Relaxed structures from a DFT study of Cu on W's site at the 1/2⟨111⟩ edge dislocation in W (Im-3m)

They can include metastable forms and reference structures, such as a clean host or a free molecule. Learned potentials proposed many of the starting structures, and made any amorphous part.

The defect in the dipole's cell (CuW608), relaxed in PBEsol with the first 428 atoms held:
609
Lattice="39.8148 0 0 0.4843 31.2347 -2.5757 0 0 7.7272" pbc="T T T"
W 0.711 15.689 -1.291
W 3.355 15.82 -1.294
W 16.659 15.759 -1.286
W 6.01 15.929 -1.294
W 14.012 15.882 -1.284
W 8.679 15.984 -1.291
W 11.351 15.967 -1.287
W 0.592 20.234 -1.29
W 3.272 20.339 -1.292
W 16.762 20.297 -1.286
W 5.967 20.417 -1.292
W 11.377 20.444 -1.288
W 14.076 20.389 -1.286
W 8.672 20.455 -1.29
W 0.388 24.712 -1.285
W 3.152 24.807 -1.289
W 16.925 24.777 -1.291
W 5.909 24.88 -1.291
W 8.663 24.918 -1.29
W 11.415 24.911 -1.289
W 14.168 24.861 -1.289
W 22.781 28.905 -1.29
W 19.92 29.047 -1.291
W 37.164 28.962 -1.287
W 40.011 29.091 -1.287
W 3.028 29.21 -1.289
W 17.08 29.177 -1.29
W 5.849 29.31 -1.29
W 14.257 29.289 -1.29
W 8.653 29.368 -1.291
W 11.45 29.361 -1.29
W 5.374 9.097 -0.057
W 7.901 9.272 -0.063
W 0.574 0.068 -0.001
W 17.627 0.074 -0.002
W 3.426 0.197 -0.001
W 14.772 0.211 -0.003
W 6.273 0.311 -0.003
W 11.928 0.324 0
W 9.102 0.365 -0.002
W 26.237 4.12 -0.001
W 29.012 4.095 0
W 31.789 4.123 0.001
W 23.455 4.192 0
W 34.573 4.195 0
W 20.657 4.295 0.002
W 37.372 4.295 -0.003
W 0.37 4.408 -0.006
W 17.84 4.415 0.005
W 3.21 4.536 -0.01
W 14.991 4.553 0.006
W 6.105 4.687 -0.01
W 12.079 4.715 -0.001
W 9.093 4.819 0
W 23.569 8.638 -0.002
W 26.292 8.576 -0.002
W 29.019 8.553 -0.001
W 31.748 8.574 0.001
W 34.474 8.634 0.002
W 20.855 8.729 0.001
W 37.193 8.722 -0.002
W 18.154 8.838 0.008
W 39.901 8.827 -0.008
W 2.76 8.949 -0.023
W 15.489 8.968 0.026
W 10.375 9.293 0.041
W 18.364 13.384 -0.001
W 39.701 13.363 0
W 2.523 13.502 -0.004
W 15.731 13.528 0.002
W 5.157 13.643 -0.005
W 7.801 13.742 -0.004
W 13.098 13.666 0.002
W 10.452 13.753 0
W 2.43 18.047 -0.005
W 5.097 18.148 -0.005
W 15.82 18.071 0.002
W 7.779 18.21 -0.003
W 10.468 18.217 0
W 13.151 18.166 0.002
W 2.308 22.552 -0.002
W 5.031 22.632 -0.004
W 15.933 22.578 -0.001
W 7.758 22.681 -0.003
W 10.486 22.687 -0.001
W 13.212 22.651 0
W 18.875 26.91 -0.005
W 39.164 26.873 0.003
W 2.158 26.983 0
W 16.072 27.02 -0.002
W 4.952 27.076 -0.002
W 7.733 27.134 -0.003
W 10.508 27.145 -0.002
W 13.285 27.104 -0.001
W 27.611 30.897 -0.001
W 30.434 30.887 0.001
W 24.773 30.992 0
W 33.269 30.965 0
W 21.919 31.124 0
W 36.119 31.087 -0.002
W 38.972 31.217 -0.001
W 12.895 9.13 0.063
W 7.845 6.914 1.249
W 25.276 1.925 1.288
W 28.078 1.872 1.288
W 30.875 1.887 1.288
W 22.458 2.027 1.288
W 33.685 1.962 1.288
W 36.509 2.071 1.286
W 19.623 2.152 1.289
W 39.346 2.193 1.285
W 2.385 2.325 1.284
W 16.77 2.29 1.288
W 13.895 2.44 1.286
W 5.261 2.468 1.286
W 8.141 2.579 1.282
W 11.014 2.568 1.288
W 28.098 6.325 1.287
W 30.85 6.332 1.288
W 22.591 6.436 1.289
W 25.346 6.362 1.287
W 33.605 6.383 1.288
W 19.829 6.534 1.292
W 36.365 6.465 1.286
W 17.058 6.646 1.3
W 39.13 6.564 1.281
W 2.091 6.674 1.271
W 4.908 6.789 1.259
W 14.248 6.765 1.31
W 11.331 6.902 1.325
W 36.219 10.936 1.29
W 20.054 11.022 1.287
W 38.894 11.047 1.287
W 17.401 11.149 1.293
W 1.731 11.175 1.279
W 4.355 11.326 1.27
W 14.775 11.3 1.302
W 6.958 11.479 1.267
W 9.565 11.543 1.288
W 12.173 11.461 1.306
W 1.592 15.734 1.284
W 17.539 15.714 1.289
W 14.896 15.844 1.292
W 4.239 15.86 1.281
W 12.24 15.945 1.29
W 6.899 15.955 1.283
W 9.57 15.986 1.287
W 1.483 20.271 1.284
W 17.653 20.261 1.288
W 4.169 20.369 1.283
W 6.868 20.435 1.285
W 12.278 20.431 1.289
W 14.973 20.361 1.29
W 9.574 20.457 1.287
W 1.309 24.746 1.289
W 17.845 24.745 1.283
W 4.072 24.835 1.286
W 15.086 24.836 1.286
W 6.828 24.898 1.285
W 9.58 24.921 1.286
W 12.332 24.899 1.287
W 35.253 28.87 1.289
W 20.871 29.001 1.285
W 38.115 29.006 1.289
W 1.141 29.131 1.288
W 18.025 29.135 1.285
W 3.97 29.246 1.286
W 6.786 29.336 1.285
W 12.383 29.343 1.285
W 15.196 29.255 1.286
W 9.586 29.374 1.285
W 3.644 8.994 2.544
W 6.228 9.16 2.504
W 8.746 9.3 2.54
W 18.579 0.028 2.575
W 1.525 0.112 2.575
W 4.377 0.238 2.574
W 15.724 0.166 2.573
W 7.218 0.338 2.571
W 12.874 0.291 2.574
W 10.042 0.362 2.574
W 27.163 4.106 2.575
W 29.937 4.099 2.576
W 32.716 4.143 2.576
W 24.384 4.164 2.575
W 35.505 4.226 2.575
W 21.591 4.258 2.577
W 38.308 4.331 2.572
W 1.313 4.449 2.568
W 18.781 4.373 2.579
W 15.946 4.505 2.583
W 4.167 4.583 2.566
W 7.089 4.737 2.574
W 13.058 4.661 2.581
W 10.076 4.81 2.566
W 24.476 8.614 2.573
W 27.2 8.563 2.574
W 29.928 8.555 2.576
W 32.656 8.59 2.577
W 21.758 8.696 2.575
W 35.381 8.661 2.577
W 19.052 8.8 2.581
W 38.098 8.755 2.572
W 0.982 8.865 2.564
W 16.375 8.921 2.593
W 13.754 9.07 2.625
W 11.222 9.255 2.642
W 19.244 13.339 2.574
W 37.936 13.276 2.577
W 0.766 13.408 2.574
W 16.608 13.479 2.577
W 3.401 13.55 2.571
W 13.976 13.623 2.578
W 6.037 13.683 2.571
W 11.336 13.732 2.577
W 8.685 13.758 2.573
W 0.66 17.966 2.572
W 16.705 18.033 2.577
W 3.317 18.084 2.57
W 14.043 18.138 2.578
W 5.99 18.174 2.571
W 8.675 18.219 2.573
W 11.364 18.205 2.576
W 0.498 22.487 2.577
W 16.838 22.548 2.574
W 3.215 22.581 2.572
W 14.12 22.63 2.576
W 5.939 22.653 2.572
W 8.667 22.688 2.573
W 11.395 22.68 2.575
W 19.814 26.871 2.57
W 40.102 26.911 2.577
W 3.09 27.016 2.574
W 17.005 26.986 2.572
W 5.88 27.1 2.573
W 8.658 27.144 2.573
W 11.433 27.137 2.574
W 14.212 27.08 2.574
W 28.553 30.881 2.576
W 31.377 30.904 2.578
W 25.72 30.953 2.575
W 34.218 31.004 2.575
W 22.871 31.078 2.576
W 37.07 31.13 2.574
W 20.015 31.216 2.575
W 3.022 6.712 3.841
W 5.87 6.835 3.829
W 5.223 11.382 3.842
W 7.826 11.514 3.846
W 26.212 1.9 3.864
W 29.01 1.869 3.864
W 31.81 1.906 3.864
W 23.399 1.989 3.863
W 34.625 1.996 3.863
W 20.57 2.109 3.864
W 37.454 2.111 3.861
W 0.48 2.236 3.86
W 17.724 2.243 3.864
W 3.342 2.372 3.86
W 14.856 2.39 3.862
W 6.223 2.512 3.862
W 11.973 2.532 3.86
W 9.099 2.584 3.859
W 26.263 6.345 3.862
W 29.015 6.322 3.863
W 31.768 6.345 3.864
W 23.51 6.408 3.863
W 34.524 6.407 3.863
W 20.75 6.499 3.866
W 37.286 6.497 3.86
W 0.238 6.599 3.854
W 17.984 6.607 3.872
W 15.193 6.724 3.884
W 8.96 6.919 3.85
W 12.319 6.864 3.899
W 20.943 10.983 3.861
W 37.113 10.971 3.865
W 18.283 11.105 3.866
W 39.78 11.088 3.86
W 2.609 11.222 3.852
W 15.648 11.246 3.874
W 13.041 11.413 3.883
W 10.437 11.53 3.874
W 39.646 15.643 3.862
W 18.419 15.668 3.863
W 2.473 15.778 3.858
W 15.778 15.802 3.867
W 5.124 15.897 3.857
W 13.127 15.916 3.867
W 7.788 15.974 3.86
W 10.46 15.981 3.864
W 2.377 20.306 3.859
W 15.868 20.331 3.865
W 5.068 20.395 3.859
W 7.77 20.447 3.861
W 13.178 20.412 3.865
W 10.476 20.453 3.863
W 18.767 24.71 3.857
W 39.28 24.678 3.868
W 2.231 24.778 3.863
W 16.005 24.808 3.861
W 4.99 24.859 3.861
W 7.746 24.911 3.861
W 10.498 24.919 3.862
W 13.25 24.882 3.862
W 36.209 28.917 3.865
W 21.824 28.954 3.861
W 39.063 29.049 3.864
W 18.971 29.092 3.86
W 2.086 29.171 3.863
W 16.137 29.217 3.861
W 4.91 29.28 3.861
W 13.319 29.319 3.861
W 7.72 29.356 3.861
W 10.518 29.371 3.861
W 16.676 0.12 5.149
W 5.325 0.277 5.149
W 13.822 0.253 5.149
W 8.161 0.356 5.148
W 36.438 4.259 5.149
W 39.246 4.369 5.146
W 2.259 4.491 5.142
W 5.133 4.634 5.141
W 11.078 4.768 5.137
W 25.384 8.593 5.149
W 39.001 8.79 5.146
W 1.873 8.905 5.135
W 4.513 9.043 5.108
W 7.064 9.223 5.073
W 20.125 13.295 5.148
W 1.645 13.455 5.149
W 4.278 13.598 5.146
W 6.918 13.717 5.147
W 1.544 18.008 5.147
W 4.206 18.118 5.146
W 6.884 18.195 5.147
W 17.742 22.515 5.148
W 4.122 22.608 5.147
W 6.848 22.669 5.148
W 20.755 26.829 5.144
W 17.939 26.949 5.147
W 6.806 27.119 5.148
W 9.583 27.148 5.149
W 15.141 27.052 5.149
W 39.438 0.025 5.15
W 2.475 0.155 5.151
W 10.984 0.347 5.151
W 25.311 4.14 5.151
W 28.088 4.098 5.151
W 30.863 4.108 5.152
W 22.524 4.224 5.152
W 33.644 4.167 5.151
W 19.72 4.334 5.154
W 16.896 4.459 5.158
W 14.028 4.606 5.156
W 8.095 4.783 5.159
W 28.11 8.556 5.15
W 30.838 8.562 5.152
W 33.565 8.611 5.153
W 22.663 8.666 5.15
W 36.287 8.69 5.151
W 19.952 8.763 5.154
W 17.263 8.878 5.163
W 14.616 9.017 5.187
W 12.057 9.2 5.225
W 9.556 9.3 5.156
W 38.819 13.319 5.152
W 17.486 13.431 5.151
W 14.854 13.577 5.154
W 12.218 13.703 5.154
W 9.568 13.762 5.15
W 17.589 17.992 5.153
W 14.932 18.106 5.154
W 9.572 18.221 5.15
W 12.259 18.189 5.153
W 1.403 22.52 5.151
W 15.027 22.606 5.151
W 9.577 22.69 5.15
W 12.304 22.668 5.151
W 38.225 26.834 5.155
W 1.223 26.947 5.152
W 4.022 27.047 5.15
W 12.358 27.123 5.15
W 26.667 30.92 5.15
W 29.493 30.878 5.151
W 32.322 30.931 5.152
W 23.822 31.034 5.152
W 35.168 31.045 5.15
W 20.968 31.17 5.151
W 38.021 31.173 5.15
W 27.145 1.883 6.44
W 29.943 1.875 6.44
W 32.746 1.932 6.439
W 24.338 1.955 6.439
W 35.567 2.032 6.438
W 21.515 2.067 6.44
W 18.675 2.197 6.44
W 38.399 2.151 6.436
W 1.431 2.28 6.436
W 15.814 2.339 6.439
W 4.301 2.42 6.437
W 12.933 2.49 6.436
W 7.182 2.55 6.436
W 10.057 2.582 6.439
W 27.181 6.332 6.438
W 29.933 6.325 6.439
W 24.428 6.383 6.439
W 32.686 6.362 6.44
W 35.444 6.435 6.438
W 21.671 6.467 6.441
W 38.208 6.53 6.435
W 1.163 6.636 6.426
W 18.907 6.569 6.446
W 3.961 6.749 6.413
W 6.849 6.882 6.393
W 21.835 10.947 6.436
W 38.005 11.008 6.439
W 0.849 11.131 6.433
W 19.167 11.063 6.44
W 16.523 11.196 6.447
W 3.483 11.273 6.424
W 6.089 11.435 6.417
W 8.694 11.537 6.429
W 16.128 6.685 6.456
W 13.293 6.811 6.466
W 10.273 6.922 6.451
W 13.906 11.357 6.457
W 11.304 11.501 6.455
W 19.3 15.623 -1.289
W 27.314 19.74 -1.344
W 29.904 19.708 -1.275
W 32.499 19.806 -1.259
W 24.7 19.889 -1.306
W 22.08 20.049 -1.302
W 35.107 19.97 -1.273
W 37.745 20.111 -1.282
W 19.433 20.182 -1.29
W 28.304 24.307 -1.308
W 25.301 24.431 -1.317
W 34.632 24.493 -1.262
W 22.469 24.559 -1.308
W 37.431 24.605 -1.276
W 19.69 24.674 -1.297
W 28.538 28.658 -1.29
W 31.41 28.689 -1.286
W 25.664 28.753 -1.287
W 34.292 28.82 -1.287
W 31.732 24.35 -1.246
W 26.548 22.044 -0.084
W 29.024 13.025 0
W 31.712 13.05 0.003
W 23.666 13.14 -0.004
W 26.338 13.058 -0.003
W 34.389 13.126 0.003
W 37.052 13.235 0.002
W 21.008 13.253 -0.004
W 26.384 17.545 -0.004
W 29.029 17.484 0
W 31.675 17.528 0.004
W 34.313 17.646 0.006
W 23.749 17.671 -0.007
W 21.116 17.815 -0.003
W 36.948 17.788 0.003
W 18.473 17.949 0
W 39.591 17.923 -0.002
W 29.045 21.938 -0.01
W 23.987 22.229 -0.042
W 34.079 22.198 0.047
W 36.719 22.336 0.017
W 21.339 22.366 -0.016
W 18.646 22.48 -0.005
W 39.409 22.451 0.004
W 27.518 26.473 0.011
W 30.492 26.453 -0.011
W 24.57 26.637 -0.006
W 33.456 26.604 0.007
W 21.7 26.785 -0.009
W 36.335 26.75 0.008
W 31.529 22.015 0.087
W 25.418 10.833 1.284
W 28.121 10.792 1.286
W 30.826 10.797 1.288
W 33.528 10.849 1.291
W 22.729 10.915 1.284
W 25.477 15.339 1.285
W 28.134 15.266 1.285
W 30.809 15.268 1.289
W 22.821 15.444 1.281
W 33.469 15.35 1.295
W 36.122 15.466 1.292
W 20.18 15.577 1.285
W 38.765 15.599 1.288
W 28.161 19.72 1.275
W 30.751 19.724 1.341
W 25.567 19.832 1.259
W 33.367 19.86 1.308
W 22.957 19.999 1.274
W 35.983 20.02 1.303
W 20.317 20.139 1.282
W 38.628 20.154 1.29
W 29.617 24.31 1.3
W 26.284 24.375 1.251
W 32.723 24.402 1.321
W 23.404 24.521 1.263
W 35.57 24.53 1.309
W 20.613 24.636 1.277
W 38.356 24.642 1.296
W 26.623 28.711 1.288
W 29.497 28.655 1.29
W 32.369 28.727 1.287
W 23.74 28.854 1.287
W 27.38 21.97 2.506
W 24.849 22.182 2.518
W 27.233 13.041 2.573
W 29.92 13.028 2.577
W 24.555 13.109 2.571
W 32.606 13.07 2.578
W 21.892 13.213 2.572
W 35.278 13.16 2.579
W 27.283 17.544 2.587
W 29.914 17.478 2.573
W 24.627 17.622 2.568
W 32.555 17.565 2.584
W 35.191 17.695 2.582
W 21.994 17.768 2.572
W 37.829 17.834 2.577
W 19.356 17.905 2.575
W 29.854 21.92 2.629
W 34.945 22.246 2.611
W 22.226 22.321 2.556
W 19.547 22.444 2.568
W 37.612 22.377 2.587
W 28.517 26.428 2.584
W 31.502 26.499 2.576
W 25.538 26.581 2.568
W 22.65 26.739 2.567
W 34.425 26.657 2.584
W 37.281 26.793 2.582
W 32.358 22.077 2.653
W 26.434 19.788 3.836
W 23.833 19.947 3.844
W 27.264 24.332 3.828
W 24.35 24.478 3.837
W 21.54 24.598 3.849
W 26.318 10.815 3.861
W 29.022 10.788 3.863
W 31.727 10.81 3.865
W 23.624 10.884 3.86
W 34.426 10.875 3.866
W 26.359 15.302 3.857
W 29.027 15.26 3.863
W 31.696 15.29 3.87
W 23.704 15.405 3.857
W 34.355 15.385 3.87
W 21.06 15.532 3.86
W 37.003 15.51 3.866
Cu 29.032 19.627 3.861
W 31.631 19.764 3.891
W 34.232 19.917 3.885
W 21.201 20.096 3.855
W 36.861 20.067 3.872
W 18.546 20.221 3.862
W 39.515 20.194 3.864
W 30.743 24.314 3.89
W 33.682 24.45 3.892
W 36.502 24.567 3.879
W 27.582 28.673 3.861
W 30.452 28.66 3.868
W 24.7 28.803 3.863
W 33.332 28.772 3.864
W 28.129 13.032 5.15
W 25.446 13.081 5.148
W 22.778 13.175 5.147
W 30.777 17.529 5.14
W 25.505 17.585 5.142
W 22.872 17.721 5.144
W 20.235 17.861 5.15
W 28.223 21.928 5.088
W 25.716 22.113 5.081
W 23.116 22.276 5.12
W 20.445 22.406 5.14
W 29.5 26.415 5.148
W 26.515 26.526 5.148
W 23.605 26.69 5.143
W 30.817 13.035 5.153
W 33.498 13.097 5.155
W 36.166 13.196 5.154
W 28.144 17.485 5.155
W 33.434 17.599 5.158
W 36.07 17.742 5.155
W 38.708 17.878 5.151
W 30.693 21.943 5.213
W 33.218 22.151 5.217
W 35.832 22.291 5.174
W 38.508 22.415 5.159
W 32.484 26.551 5.159
W 35.382 26.705 5.16
W 27.218 10.8 6.438
W 29.923 10.791 6.439
W 32.628 10.827 6.442
W 24.52 10.857 6.435
W 35.323 10.905 6.442
W 27.245 15.276 6.438
W 29.919 15.262 6.442
W 32.579 15.323 6.442
W 24.588 15.368 6.432
W 35.239 15.423 6.446
W 21.94 15.488 6.434
W 37.884 15.554 6.441
